Relaxed structures from a DFT study of Ca on Al's site in AlN (P63mc)

They can include metastable forms and reference structures, such as a clean host or a free molecule. Learned potentials proposed many of the starting structures, and made any amorphous part.

A periodic cell (Al149CaN150, charge +1, net moment 2 μB), relaxed in HSE06:
300
Lattice="15.5237 0 0 -7.7618 13.4439 0 0 0 14.9044" pbc="T T T"
Al 6.208 1.798 -0.001
Al 9.315 1.798 -0.001
Al -0.001 7.171 0
Al -1.551 9.857 0.005
Al 1.55 9.857 0.005
N -0.001 1.793 1.895
N 3.101 1.795 1.893
N 6.208 1.796 1.896
N 9.314 1.796 1.896
N 12.421 1.795 1.893
N -1.552 4.476 1.891
N 1.551 4.476 1.891
N 4.658 4.481 1.895
N 7.761 4.482 1.896
N 10.865 4.481 1.895
N -3.113 7.163 1.889
N -0.001 7.174 1.911
N 3.112 7.163 1.889
N 6.21 7.17 1.895
N 9.312 7.17 1.895
N -4.669 9.865 1.892
N -1.551 9.859 1.926
N 1.55 9.859 1.926
N 4.668 9.865 1.892
N 7.761 9.862 1.893
N -6.213 12.551 1.895
N -3.116 12.556 1.892
N -0.001 12.562 1.89
N 3.115 12.556 1.892
N 6.212 12.551 1.895
Al -3.128 8.952 2.45
Al 3.127 8.952 2.45
Al -1.558 11.676 2.449
Al 1.557 11.676 2.449
Al 1.55 0.9 2.479
Al 4.652 0.906 2.476
Al 7.761 0.909 2.48
Al 10.87 0.906 2.476
Al 13.973 0.899 2.479
Al -0.001 3.584 2.481
Al 3.104 3.585 2.478
Al 6.209 3.588 2.48
Al 9.314 3.588 2.48
Al 12.418 3.585 2.478
Al -1.562 6.265 2.467
Al 1.561 6.265 2.467
Al 4.662 6.269 2.481
Al 7.761 6.273 2.481
Al 10.861 6.269 2.481
Al -0.001 8.955 2.493
Al 6.216 8.961 2.476
Al 9.307 8.961 2.476
Al -4.665 11.656 2.476
Al 4.664 11.656 2.476
Al 7.761 11.653 2.479
N -3.136 8.951 4.345
N 3.135 8.951 4.345
N -1.558 11.687 4.346
N 1.557 11.687 4.346
N 1.552 0.898 4.378
N 4.654 0.907 4.374
N 7.761 0.904 4.383
N 10.868 0.907 4.374
N 13.971 0.898 4.378
N -0.001 3.587 4.38
N 3.109 3.584 4.374
N 6.21 3.587 4.379
N 9.312 3.587 4.379
N 12.414 3.584 4.374
N -1.572 6.263 4.355
N 1.571 6.263 4.355
N 4.662 6.271 4.381
N 7.761 6.273 4.38
N 10.861 6.271 4.381
N 6.217 8.959 4.374
N 9.306 8.959 4.374
N -4.66 11.653 4.377
N 4.659 11.653 4.377
N 7.761 11.651 4.378
N -0.001 8.972 4.472
Al -1.615 9.894 4.821
Al 1.614 9.894 4.822
Al -4.677 9.86 4.949
Al 4.676 9.86 4.949
Al -3.119 12.567 4.947
Al -0.001 12.56 4.944
Al 3.118 12.567 4.947
Al -0.001 1.794 4.965
Al 3.1 1.797 4.961
Al 6.206 1.799 4.961
Al 9.317 1.799 4.961
Al 12.422 1.797 4.961
Al -1.559 4.472 4.966
Al 1.558 4.472 4.966
Al 4.657 4.478 4.963
Al 7.761 4.482 4.963
Al 10.866 4.478 4.963
Al -0.001 7.093 4.951
Al -3.109 7.162 4.954
Al 3.108 7.161 4.954
Al 6.212 7.168 4.963
Al 9.311 7.168 4.963
Al 7.761 9.86 4.959
Al -6.215 12.552 4.963
Al 6.213 12.552 4.963
N -1.896 10.06 6.732
N 1.894 10.06 6.732
N -0.001 6.939 6.794
N -0.001 1.786 6.862
N 3.102 1.789 6.86
N 6.208 1.791 6.864
N 9.314 1.791 6.864
N 12.421 1.789 6.86
N -1.575 4.438 6.862
N 1.574 4.438 6.862
N 4.66 4.476 6.863
N 7.761 4.48 6.862
N 10.863 4.476 6.863
N -3.1 7.169 6.862
N 3.099 7.168 6.862
N 6.209 7.168 6.865
N 9.314 7.168 6.865
N -4.697 9.868 6.853
N 4.696 9.868 6.853
N 7.761 9.863 6.859
N -0.001 12.535 6.861
N -6.216 12.551 6.861
N -3.137 12.581 6.851
N 3.136 12.581 6.851
N 6.215 12.551 6.861
Ca -0.001 9.037 7.31
Al 1.549 0.898 7.45
Al 13.974 0.898 7.45
Al -0.001 3.576 7.446
Al 7.761 11.655 7.45
Al 4.644 0.925 7.456
Al 7.761 0.916 7.452
Al 10.878 0.925 7.456
Al 3.113 3.572 7.456
Al 6.212 3.588 7.451
Al 9.311 3.588 7.451
Al 12.41 3.572 7.456
Al -1.556 6.217 7.454
Al 1.555 6.217 7.454
Al 4.661 6.261 7.451
Al 7.761 6.268 7.451
Al 10.861 6.261 7.451
Al -3.226 8.923 7.488
Al 3.225 8.923 7.488
Al 6.234 8.955 7.455
Al 9.288 8.955 7.455
Al -4.676 11.661 7.453
Al 4.675 11.661 7.453
Al -1.596 11.778 7.493
Al 1.595 11.778 7.493
N 1.553 0.895 9.347
N 7.761 0.89 9.348
N 13.97 0.895 9.347
N -0.001 3.584 9.347
N 6.21 3.584 9.347
N 9.312 3.584 9.347
N 4.654 6.275 9.348
N 7.761 6.273 9.347
N 10.868 6.275 9.348
N 6.209 8.962 9.349
N 9.314 8.962 9.349
N 7.761 11.65 9.347
N -4.656 11.65 9.349
N 4.655 11.65 9.349
N 4.657 0.895 9.35
N 10.866 0.895 9.35
N 3.108 3.581 9.352
N 12.415 3.581 9.352
N -1.554 6.27 9.355
N 1.553 6.27 9.355
N -3.105 8.964 9.358
N 3.104 8.963 9.358
N -1.555 11.654 9.36
N 1.554 11.653 9.36
N 0 8.976 9.536
Al -0.001 1.793 9.934
Al 3.101 1.793 9.94
Al 6.208 1.795 9.939
Al 9.314 1.795 9.939
Al 12.421 1.793 9.94
Al -1.553 4.477 9.94
Al 1.552 4.477 9.94
Al 4.657 4.48 9.937
Al 7.761 4.481 9.936
Al 10.866 4.48 9.937
Al -3.1 7.161 9.949
Al 3.099 7.161 9.949
Al 6.209 7.167 9.937
Al 9.314 7.167 9.937
Al 7.761 9.86 9.94
Al -6.213 12.55 9.937
Al 6.212 12.55 9.937
Al -0.001 7.168 9.968
Al -4.665 9.862 9.951
Al -1.557 9.86 9.999
Al 1.556 9.86 9.999
Al 4.664 9.862 9.951
Al -3.116 12.554 9.954
Al 0 12.55 9.963
Al 3.115 12.554 9.954
N -0.001 1.791 11.83
N 3.104 1.792 11.834
N 6.21 1.793 11.833
N 9.313 1.793 11.833
N 12.419 1.792 11.834
N -1.555 4.478 11.836
N 1.554 4.478 11.836
N 4.658 4.481 11.832
N 7.761 4.481 11.831
N 10.865 4.481 11.832
N -3.105 7.172 11.845
N 3.104 7.172 11.845
N 6.21 7.17 11.832
N 9.313 7.17 11.832
N -4.661 9.859 11.842
N 4.66 9.859 11.842
N 7.761 9.859 11.833
N -6.21 12.548 11.832
N 6.209 12.548 11.832
N -3.107 12.551 11.844
N 3.106 12.551 11.844
N -0.001 7.152 11.868
N -1.574 9.872 11.883
N 1.573 9.872 11.883
N -0.001 12.546 11.852
Al 1.55 0.897 12.419
Al 4.655 0.902 12.424
Al 7.761 0.903 12.425
Al 10.867 0.902 12.424
Al 13.972 0.897 12.419
Al -0.001 3.583 12.419
Al 3.105 3.584 12.419
Al 6.21 3.587 12.42
Al 9.313 3.587 12.42
Al 12.417 3.584 12.419
Al -1.554 6.266 12.434
Al 1.553 6.266 12.434
Al 4.659 6.272 12.421
Al 7.761 6.273 12.419
Al 10.863 6.272 12.421
Al -3.115 8.961 12.445
Al -0.001 8.961 12.409
Al 3.114 8.961 12.445
Al 6.213 8.96 12.422
Al 9.309 8.96 12.422
Al -4.662 11.653 12.425
Al -1.559 11.659 12.449
Al 1.558 11.659 12.449
Al 4.661 11.653 12.425
Al 7.761 11.652 12.42
N 1.551 0.897 14.316
N 4.657 0.901 14.318
N 7.761 0.903 14.318
N 10.866 0.901 14.318
N 13.971 0.897 14.316
N -0.001 3.583 14.315
N 3.106 3.586 14.315
N 6.21 3.586 14.316
N 9.313 3.586 14.316
N 12.417 3.586 14.315
N -1.555 6.272 14.33
N 1.554 6.272 14.33
N 4.661 6.272 14.315
N 7.761 6.273 14.315
N 10.862 6.272 14.315
N -3.11 8.963 14.34
N -0.001 8.965 14.326
N 3.109 8.963 14.34
N 6.212 8.961 14.317
N 9.311 8.961 14.317
N -4.661 11.654 14.319
N -1.555 11.656 14.342
N 1.554 11.656 14.342
N 4.66 11.654 14.319
N 7.761 11.652 14.316
Al -0.001 1.793 14.902
Al 3.102 1.795 14.901
Al 12.421 1.795 14.901
Al -1.553 4.476 14.901
Al 1.552 4.476 14.901
Al 4.658 4.481 14.901
Al 7.761 4.482 14.902
Al 10.865 4.481 14.901
Al -3.111 7.163 14.901
Al 3.11 7.163 14.901
Al 6.211 7.169 14.902
Al 9.312 7.169 14.902
Al -4.667 9.862 14.902
Al 4.666 9.862 14.902
Al 7.761 9.86 14.901
Al -6.214 12.551 14.903
Al -3.115 12.556 14.903
Al -0.001 12.56 14.903
Al 3.113 12.556 14.903
Al 6.212 12.551 14.903

A periodic cell (Al149CaN150, net moment 1 μB), relaxed in HSE06:
300
Lattice="15.5237 0 0 -7.7618 13.4439 0 0 0 14.9044" pbc="T T T"
Al -0.002 1.793 0
Al 6.209 1.796 -0.001
Al 9.315 1.795 -0.001
Al -1.553 4.475 -0.001
Al 7.761 4.482 -0.001
Al 10.865 4.48 -0.001
Al -3.111 7.162 -0.001
Al 9.311 7.168 -0.001
Al -4.667 9.863 0
Al -1.547 9.856 0.002
Al 6.208 12.549 0
Al -6.214 12.551 0
Al -3.113 12.555 0
Al 0.004 12.557 -0.001
Al 3.11 12.551 -0.001
N -0.002 1.793 1.897
N 3.101 1.795 1.894
N 6.209 1.795 1.897
N 9.314 1.795 1.896
N 12.419 1.792 1.894
N -1.553 4.474 1.892
N 1.551 4.475 1.891
N 4.657 4.481 1.895
N 7.761 4.482 1.897
N 10.865 4.48 1.896
N -3.114 7.162 1.889
N -0.001 7.175 1.905
N 3.111 7.166 1.887
N 6.21 7.17 1.895
N 9.312 7.169 1.897
N -4.671 9.865 1.892
N -1.551 9.858 1.919
N 1.548 9.857 1.905
N 4.662 9.863 1.891
N 7.758 9.861 1.894
N 6.209 12.549 1.897
N -6.215 12.551 1.897
N -3.117 12.557 1.892
N 0.002 12.56 1.889
N 3.111 12.552 1.892
Al -3.126 8.953 2.449
Al -1.555 11.674 2.449
Al 1.549 0.899 2.482
Al 4.653 0.906 2.479
Al 7.763 0.904 2.483
Al 10.868 0.899 2.481
Al 13.97 0.897 2.483
Al 0 3.585 2.484
Al 3.104 3.587 2.481
Al 6.208 3.588 2.483
Al 9.313 3.586 2.483
Al 12.418 3.583 2.481
Al -1.559 6.267 2.467
Al 1.561 6.268 2.467
Al 4.658 6.273 2.484
Al 7.759 6.274 2.483
Al 10.861 6.27 2.483
Al 0.007 8.959 2.506
Al 3.114 8.958 2.467
Al 6.208 8.962 2.481
Al 9.304 8.961 2.479
Al -4.665 11.656 2.478
Al 1.555 11.661 2.467
Al 4.657 11.652 2.484
Al 7.758 11.652 2.482
N -3.141 8.951 4.342
N -1.56 11.688 4.342
N 1.551 0.898 4.38
N 4.654 0.908 4.375
N 7.761 0.903 4.383
N 10.867 0.903 4.375
N 13.97 0.897 4.38
N 0 3.586 4.382
N 3.109 3.584 4.376
N 6.21 3.587 4.381
N 9.312 3.586 4.38
N 12.413 3.581 4.375
N -1.574 6.26 4.352
N 1.572 6.261 4.351
N 4.661 6.271 4.381
N 7.761 6.273 4.381
N 10.86 6.271 4.383
N 3.125 8.952 4.351
N 6.212 8.96 4.376
N 9.303 8.959 4.375
N -4.661 11.654 4.379
N 1.553 11.677 4.352
N 4.656 11.651 4.382
N 7.76 11.652 4.38
N -0.008 8.968 4.454
Al -1.608 9.891 4.819
Al -4.679 9.86 4.949
Al -3.116 12.566 4.949
Al -0.002 1.794 4.968
Al 3.101 1.798 4.964
Al 6.209 1.797 4.965
Al 9.317 1.795 4.965
Al 12.418 1.793 4.967
Al -1.559 4.474 4.968
Al 1.557 4.478 4.97
Al 4.657 4.482 4.967
Al 7.761 4.482 4.966
Al 10.866 4.477 4.965
Al 0.001 7.103 4.952
Al -3.106 7.163 4.953
Al 3.105 7.17 4.963
Al 6.209 7.17 4.967
Al 9.31 7.168 4.965
Al 1.612 9.892 4.952
Al 4.663 9.856 4.97
Al 7.755 9.859 4.964
Al 6.207 12.549 4.968
Al -6.217 12.552 4.966
Al 0.005 12.553 4.953
Al 3.108 12.557 4.968
N -1.925 10.074 6.72
N -0.002 6.909 6.784
N 1.778 9.991 6.783
N 0 1.786 6.865
N 3.103 1.79 6.863
N 6.212 1.792 6.867
N 9.316 1.797 6.865
N 12.42 1.792 6.864
N -1.579 4.43 6.863
N 1.578 4.434 6.864
N 4.663 4.478 6.867
N 7.763 4.481 6.864
N 10.864 4.478 6.865
N -3.098 7.171 6.863
N 3.105 7.17 6.865
N 6.215 7.167 6.867
N 9.316 7.168 6.867
N -4.706 9.869 6.853
N 4.71 9.861 6.864
N 7.763 9.862 6.863
N 0.003 12.542 6.863
N -6.217 12.552 6.864
N -3.138 12.585 6.853
N 3.137 12.597 6.863
N 6.215 12.552 6.865
Al 0.002 3.579 7.446
Al 1.56 6.227 7.447
Ca -0.08 9.009 7.355
Al 3.149 8.98 7.447
Al 4.663 11.653 7.446
Al 1.549 0.899 7.451
Al 4.648 0.926 7.456
Al 7.771 0.905 7.452
Al 10.876 0.914 7.458
Al 13.971 0.897 7.45
Al 3.116 3.575 7.456
Al 6.213 3.588 7.452
Al 9.312 3.587 7.453
Al 12.408 3.568 7.458
Al -1.551 6.209 7.451
Al 4.656 6.275 7.451
Al 7.761 6.269 7.452
Al 10.864 6.262 7.452
Al -3.234 8.928 7.485
Al 6.224 8.958 7.456
Al 9.284 8.956 7.456
Al -4.675 11.662 7.453
Al 1.61 11.683 7.45
Al 7.758 11.653 7.451
Al -1.587 11.781 7.485
N 1.554 0.896 9.349
N 13.971 0.896 9.35
N 0.001 3.584 9.349
N 6.212 3.584 9.35
N 7.764 6.273 9.35
N 4.659 11.652 9.349
N 7.763 11.65 9.349
N 4.658 0.896 9.352
N 7.762 0.893 9.35
N 10.867 0.901 9.356
N 3.11 3.581 9.354
N 9.313 3.586 9.35
N 12.415 3.582 9.356
N -1.554 6.267 9.355
N 1.553 6.269 9.355
N 4.658 6.273 9.35
N 10.87 6.275 9.35
N -3.106 8.965 9.357
N 3.11 8.964 9.355
N 6.216 8.96 9.354
N 9.315 8.962 9.352
N -4.656 11.651 9.35
N -1.555 11.652 9.357
N 1.557 11.656 9.355
N -0.01 8.969 9.588
Al 0 1.793 9.934
Al 3.103 1.793 9.941
Al 6.212 1.794 9.938
Al 9.316 1.794 9.938
Al 12.42 1.792 9.941
Al -1.552 4.476 9.94
Al 1.554 4.48 9.937
Al 4.658 4.482 9.936
Al 7.762 4.481 9.937
Al 10.867 4.48 9.938
Al -3.097 7.162 9.948
Al 3.101 7.172 9.935
Al 6.209 7.169 9.936
Al 9.315 7.168 9.938
Al 4.659 9.858 9.937
Al 7.761 9.86 9.941
Al -6.213 12.55 9.937
Al 0.011 12.545 9.948
Al 6.209 12.548 9.934
Al 3.109 12.55 9.94
Al 0.002 7.163 9.977
Al -4.665 9.862 9.951
Al -1.559 9.863 10.011
Al 1.56 9.861 9.977
Al -3.111 12.553 9.951
N 0 1.791 11.832
N 3.104 1.791 11.835
N 6.21 1.793 11.834
N 9.313 1.794 11.834
N 12.42 1.792 11.837
N -1.555 4.476 11.838
N 1.555 4.476 11.836
N 4.659 4.48 11.833
N 7.762 4.481 11.834
N 10.865 4.481 11.834
N -3.104 7.172 11.845
N 3.105 7.17 11.839
N 6.211 7.169 11.833
N 9.314 7.17 11.834
N -4.662 9.859 11.843
N 4.664 9.86 11.836
N 7.763 9.86 11.835
N -6.21 12.548 11.833
N -0.002 12.546 11.845
N 6.211 12.548 11.832
N -3.107 12.552 11.843
N 3.108 12.553 11.838
N -0.001 7.141 11.876
N -1.583 9.877 11.891
N 1.577 9.874 11.876
Al 1.551 0.897 12.42
Al 4.656 0.902 12.423
Al 7.762 0.899 12.421
Al 10.868 0.899 12.421
Al 13.972 0.896 12.42
Al 0.001 3.583 12.419
Al 3.106 3.585 12.419
Al 6.21 3.587 12.42
Al 9.313 3.586 12.421
Al 12.417 3.583 12.421
Al -1.554 6.265 12.437
Al 1.557 6.266 12.433
Al 4.658 6.274 12.417
Al 7.761 6.273 12.42
Al 10.864 6.272 12.421
Al -3.116 8.962 12.448
Al 0.003 8.961 12.388
Al 3.114 8.963 12.433
Al 6.211 8.962 12.419
Al 9.309 8.961 12.423
Al -4.661 11.654 12.425
Al -1.557 11.662 12.448
Al 1.56 11.657 12.437
Al 4.659 11.652 12.419
Al 7.76 11.652 12.42
N 1.551 0.897 14.317
N 4.656 0.901 14.318
N 7.761 0.902 14.316
N 10.866 0.899 14.317
N 13.971 0.896 14.317
N 0 3.583 14.315
N 3.106 3.585 14.316
N 6.21 3.586 14.317
N 9.313 3.586 14.317
N 12.416 3.584 14.317
N -1.557 6.27 14.332
N 1.556 6.27 14.329
N 4.661 6.272 14.314
N 7.761 6.273 14.317
N 10.861 6.271 14.316
N -3.112 8.962 14.342
N -0.002 8.964 14.312
N 3.11 8.961 14.329
N 6.211 8.962 14.316
N 9.31 8.961 14.318
N -4.661 11.654 14.319
N -1.555 11.658 14.342
N 1.554 11.657 14.332
N 4.659 11.653 14.315
N 7.761 11.652 14.317
Al 3.102 1.795 14.902
Al 12.419 1.793 14.902
Al 1.552 4.477 14.902
Al 4.657 4.482 14.902
Al 0.001 7.175 14.9
Al 3.11 7.167 14.901
Al 6.209 7.17 14.902
Al 1.549 9.856 14.9
Al 4.661 9.861 14.902
Al 7.758 9.86 14.902

A periodic cell (Al149CaN150, charge -1), relaxed in HSE06:
300
Lattice="15.5237 0 0 -7.7618 13.4439 0 0 0 14.9044" pbc="T T T"
Al 0 1.792 0.002
Al 3.104 1.792 0
Al 6.209 1.793 0
Al 9.314 1.793 0
Al 12.419 1.792 0
Al -1.553 4.476 0
Al 1.552 4.476 0
Al 4.658 4.481 0
Al 7.761 4.481 0.002
Al 10.865 4.481 0
Al -3.111 7.167 -0.001
Al 3.11 7.167 -0.001
Al 6.21 7.169 0
Al 9.313 7.17 0
Al -4.662 9.861 0
Al 4.661 9.861 0
Al 7.761 9.859 0
Al -6.21 12.548 0.002
Al 6.209 12.548 0.002
Al -3.11 12.551 0
Al 0 12.555 -0.001
Al 3.109 12.551 0
N -0.001 1.791 1.899
N 3.103 1.792 1.895
N 6.209 1.794 1.896
N 9.314 1.794 1.896
N 12.42 1.792 1.895
N -1.553 4.472 1.891
N 1.552 4.472 1.891
N 4.658 4.481 1.896
N 7.761 4.481 1.898
N 10.865 4.481 1.896
N -3.114 7.165 1.886
N 0 7.174 1.897
N 3.113 7.165 1.886
N 6.21 7.169 1.896
N 9.312 7.169 1.896
N -4.665 9.864 1.891
N -1.549 9.857 1.897
N 1.548 9.857 1.897
N 4.664 9.864 1.891
N 7.761 9.86 1.895
N -6.211 12.548 1.899
N 6.21 12.548 1.899
N -3.113 12.552 1.891
N 0 12.558 1.886
N 3.112 12.552 1.891
Al 1.552 0.896 2.486
Al 4.656 0.897 2.484
Al 7.761 0.898 2.487
Al 10.867 0.897 2.484
Al 13.971 0.896 2.486
Al 0 3.585 2.487
Al 3.105 3.584 2.484
Al 6.209 3.585 2.486
Al 9.314 3.585 2.486
Al 12.418 3.584 2.484
Al -1.559 6.27 2.466
Al 1.559 6.27 2.466
Al 4.658 6.273 2.487
Al 7.761 6.274 2.486
Al 10.865 6.273 2.487
Al -3.112 8.959 2.466
Al 0 8.963 2.515
Al 3.111 8.959 2.466
Al 6.21 8.963 2.484
Al 9.313 8.963 2.484
Al -4.658 11.652 2.487
Al -1.553 11.659 2.466
Al 1.552 11.659 2.466
Al 4.657 11.652 2.487
Al 7.761 11.651 2.486
N -1.576 6.257 4.347
N 1.575 6.257 4.347
N -3.131 8.951 4.347
N 3.13 8.951 4.347
N -1.556 11.68 4.347
N 1.555 11.68 4.347
N 1.552 0.896 4.383
N 4.656 0.903 4.377
N 7.761 0.903 4.383
N 10.867 0.903 4.377
N 13.971 0.896 4.383
N 0 3.584 4.383
N 3.11 3.581 4.377
N 6.21 3.586 4.382
N 9.313 3.586 4.382
N 12.413 3.581 4.377
N 4.663 6.27 4.383
N 7.761 6.273 4.382
N 10.86 6.271 4.383
N 0 8.963 4.437
N 6.215 8.96 4.377
N 9.307 8.96 4.377
N -4.658 11.652 4.383
N 4.657 11.652 4.383
N 7.761 11.651 4.383
Al 0 7.11 4.948
Al -1.605 9.889 4.948
Al 1.604 9.889 4.948
Al -0.001 1.793 4.972
Al 3.105 1.793 4.97
Al 6.208 1.793 4.97
Al 9.315 1.793 4.97
Al 12.417 1.793 4.97
Al -1.558 4.478 4.971
Al 1.557 4.478 4.971
Al 4.657 4.48 4.969
Al 7.761 4.481 4.968
Al 10.866 4.48 4.969
Al -3.103 7.171 4.961
Al 3.102 7.171 4.961
Al 6.21 7.171 4.97
Al 9.313 7.171 4.969
Al -4.663 9.856 4.971
Al 4.662 9.856 4.971
Al 7.761 9.857 4.97
Al -6.21 12.548 4.972
Al 0 12.545 4.961
Al 6.209 12.548 4.972
Al -3.105 12.554 4.971
Al 3.104 12.554 4.971
N 0 6.868 6.767
N -1.814 10.01 6.767
N 1.813 10.01 6.767
N 0 1.784 6.867
N 3.104 1.792 6.866
N 6.211 1.799 6.869
N 9.312 1.799 6.869
N 12.419 1.792 6.866
N -1.583 4.424 6.865
N 1.583 4.424 6.865
N 4.663 4.48 6.869
N 7.761 4.481 6.866
N 10.86 4.48 6.869
N -3.104 7.171 6.865
N 3.103 7.171 6.865
N 6.214 7.166 6.869
N 9.309 7.166 6.869
N -4.723 9.861 6.865
N 4.722 9.861 6.865
N 7.761 9.859 6.866
N 0 12.547 6.866
N -6.217 12.552 6.867
N -3.14 12.603 6.865
N 3.139 12.603 6.865
N 6.216 12.552 6.867
Al 0 3.58 7.445
Al -1.559 6.214 7.442
Al 1.558 6.214 7.442
Al -3.16 8.987 7.442
Ca -0.001 8.962 7.406
Al 3.159 8.987 7.442
Al -4.662 11.654 7.445
Al -1.602 11.686 7.442
Al 1.601 11.686 7.442
Al 4.661 11.654 7.445
Al 1.553 0.897 7.451
Al 4.65 0.917 7.458
Al 7.761 0.893 7.451
Al 10.873 0.917 7.458
Al 13.97 0.897 7.451
Al 3.119 3.569 7.458
Al 6.213 3.587 7.454
Al 9.31 3.587 7.454
Al 12.404 3.569 7.458
Al 4.654 6.275 7.451
Al 7.761 6.269 7.454
Al 10.869 6.275 7.451
Al 6.23 8.958 7.458
Al 9.293 8.958 7.458
Al 7.761 11.65 7.451
N 1.553 0.897 9.352
N 4.656 0.903 9.358
N 7.761 0.897 9.352
N 10.866 0.903 9.358
N 13.97 0.897 9.352
N 0 3.583 9.351
N 3.11 3.581 9.358
N 6.211 3.586 9.353
N 9.312 3.586 9.353
N 12.413 3.581 9.358
N -1.554 6.267 9.354
N 1.553 6.267 9.354
N 4.657 6.274 9.352
N 7.761 6.272 9.353
N 10.866 6.274 9.352
N -3.111 8.965 9.354
N 3.111 8.965 9.354
N 6.215 8.959 9.358
N 9.308 8.959 9.358
N -4.659 11.652 9.351
N -1.558 11.655 9.354
N 1.557 11.655 9.354
N 4.658 11.652 9.35
N 7.761 11.65 9.352
N 0 8.963 9.648
Al 0 1.793 9.934
Al 3.104 1.792 9.941
Al 6.211 1.793 9.937
Al 9.312 1.793 9.937
Al 12.419 1.792 9.941
Al -1.555 4.479 9.937
Al 1.554 4.479 9.937
Al 4.658 4.482 9.937
Al 7.761 4.481 9.938
Al 10.865 4.483 9.937
Al -3.099 7.174 9.933
Al 3.098 7.174 9.933
Al 6.209 7.169 9.937
Al 9.314 7.169 9.937
Al -4.66 9.858 9.937
Al 4.659 9.858 9.937
Al 7.761 9.859 9.941
Al -6.21 12.548 9.934
Al 0 12.541 9.933
Al 6.209 12.547 9.934
Al -3.106 12.55 9.937
Al 3.105 12.55 9.937
Al 0 7.155 9.99
Al -1.566 9.866 9.99
Al 1.565 9.866 9.99
N 0 1.79 11.834
N 3.103 1.792 11.838
N 6.209 1.795 11.836
N 9.314 1.795 11.836
N 12.42 1.792 11.838
N -1.557 4.473 11.838
N 1.556 4.473 11.838
N 4.659 4.48 11.836
N 7.761 4.481 11.836
N 10.864 4.481 11.836
N -3.105 7.17 11.84
N 3.104 7.17 11.84
N 6.211 7.169 11.836
N 9.312 7.169 11.836
N -4.666 9.86 11.838
N 4.665 9.86 11.838
N 7.761 9.861 11.838
N -6.212 12.549 11.833
N 0 12.548 11.84
N 6.211 12.549 11.834
N -3.11 12.555 11.838
N 3.109 12.555 11.838
N 0 7.129 11.885
N -1.589 9.88 11.885
N 1.588 9.88 11.885
Al 1.551 0.896 12.42
Al 4.656 0.899 12.42
Al 7.761 0.897 12.418
Al 10.867 0.899 12.42
Al 13.972 0.896 12.42
Al 0 3.583 12.419
Al 3.106 3.583 12.42
Al 6.21 3.585 12.422
Al 9.313 3.585 12.422
Al 12.416 3.583 12.42
Al -1.559 6.263 12.437
Al 1.558 6.263 12.437
Al 4.657 6.274 12.418
Al 7.761 6.273 12.422
Al 10.866 6.274 12.418
Al -3.117 8.963 12.437
Al 0 8.963 12.361
Al 3.116 8.963 12.437
Al 6.212 8.962 12.42
Al 9.311 8.962 12.42
Al -4.659 11.652 12.419
Al -1.559 11.662 12.437
Al 1.558 11.662 12.437
Al 4.658 11.652 12.419
Al 7.761 11.653 12.42
N 1.551 0.896 14.318
N 4.656 0.899 14.317
N 7.761 0.902 14.315
N 10.866 0.899 14.317
N 13.972 0.896 14.318
N 0 3.582 14.316
N 3.107 3.583 14.317
N 6.21 3.586 14.319
N 9.313 3.586 14.319
N 12.416 3.583 14.317
N -1.559 6.268 14.331
N 1.558 6.268 14.331
N 4.662 6.271 14.315
N 7.761 6.273 14.319
N 10.861 6.271 14.315
N -3.114 8.96 14.331
N -0.001 8.963 14.295
N 3.113 8.96 14.331
N 6.212 8.961 14.317
N 9.311 8.961 14.317
N -4.661 11.653 14.316
N -1.555 11.66 14.331
N 1.554 11.66 14.331
N 4.66 11.653 14.316
N 7.761 11.652 14.318
Al 0 7.179 14.895
Al -1.546 9.855 14.895
Al 1.545 9.855 14.895
